Relaxed point defects in Ta2GeC (P63/mmc)

Each is one defect in a periodic cell, named by the atoms that it adds and removes. Nearby atoms may have rearranged, and its site needn't be the most stable one. Unless it was free, the lattice is the bulk crystal's, which may come from another functional.

One Ge vacancy (C18Ge17Ta36), relaxed in r2SCAN:
71
Lattice="-9.7695 0 0 4.8848 -8.4607 0 0 0 12.3155" pbc="T T T"
C -1.657 -8.444 0.024
C 1.657 -8.444 0.024
C 0 -5.637 0.012
C -4.885 -2.853 0.024
C -1.625 -2.822 0.012
C 1.625 -2.822 0.012
Ta -3.276 -7.509 1.123
Ta 3.276 -7.509 1.123
Ta -4.885 -4.723 1.123
Ta 0 -7.515 1.17
Ta -1.644 -4.709 1.157
Ta 1.644 -4.709 1.157
Ta -6.518 -1.883 1.17
Ta -3.252 -1.883 1.17
Ta 0 -1.862 1.157
Ge -1.698 -6.606 3.079
Ge 1.698 -6.606 3.079
Ge -6.456 -3.808 3.079
Ge -3.313 -3.808 3.079
Ge 0 -3.76 3.079
Ge -8.154 -0.867 3.079
Ge -4.885 -0.94 3.079
Ge -1.615 -0.867 3.079
Ta -3.276 -7.509 5.035
Ta 0 -7.515 4.988
Ta 3.276 -7.509 5.035
Ta -4.885 -4.723 5.035
Ta -1.644 -4.709 5.001
Ta 1.644 -4.709 5.001
Ta -6.518 -1.883 4.988
Ta -3.252 -1.883 4.988
Ta 0 -1.862 5.001
C -1.657 -8.444 6.133
C 1.657 -8.444 6.133
C 0 -5.637 6.146
C -4.885 -2.853 6.133
C -1.625 -2.822 6.146
C 1.625 -2.822 6.146
C -3.253 -5.639 6.19
C 3.253 -5.639 6.19
C 0 -0.004 6.19
Ta -1.617 -6.58 7.319
Ta 1.617 -6.58 7.319
Ta -6.519 -3.75 7.319
Ta -3.251 -3.75 7.319
Ta 0 -3.76 7.305
Ta -8.136 -0.95 7.319
Ta -1.634 -0.95 7.319
Ta -4.885 -0.94 7.27
Ta -4.885 -6.581 7.356
Ge 0 -7.559 9.237
Ge -3.235 -7.533 9.237
Ge 3.235 -7.533 9.237
Ge -4.885 -4.676 9.237
Ge -1.62 -4.696 9.237
Ge 1.62 -4.696 9.237
Ge -6.48 -1.861 9.237
Ge -3.289 -1.861 9.237
Ge 0 -1.89 9.237
Ta -4.885 -6.581 11.118
Ta -1.617 -6.58 11.154
Ta 1.617 -6.58 11.154
Ta -6.519 -3.75 11.154
Ta -3.251 -3.75 11.154
Ta 0 -3.76 11.168
Ta -8.136 -0.95 11.154
Ta -1.634 -0.95 11.154
Ta -4.885 -0.94 11.203
C -3.253 -5.639 12.283
C 3.253 -5.639 12.283
C 0 -0.004 12.283
